Relaxed crystal structures

BaCdS2 (Pnma), relaxed in r2SCANh:
{"group": "Pnma", "cell": {"a": 7.375, "b": 4.193, "c": 14.12}, "sites": [["Ba", "4c", 0.1549, 0.25, 0.1392], ["Cd", "4c", 0.3282, 0.25, 0.8803], ["S", "4c", 0.0788, 0.25, 0.7392], ["S", "4c", 0.2577, 0.25, 0.47]]}

BaCdS2 (Pnma), no spin, relaxed in r2SCAN+rVV10:
{"group": "Pnma", "cell": {"a": 7.244, "b": 4.189, "c": 13.87}, "sites": [["Ba", "4c", 0.1293, 0.25, 0.142], ["Cd", "4c", 0.3872, 0.25, 0.8917], ["S", "4c", 0.1116, 0.25, 0.7452], ["S", "4c", 0.2328, 0.25, 0.4762]]}
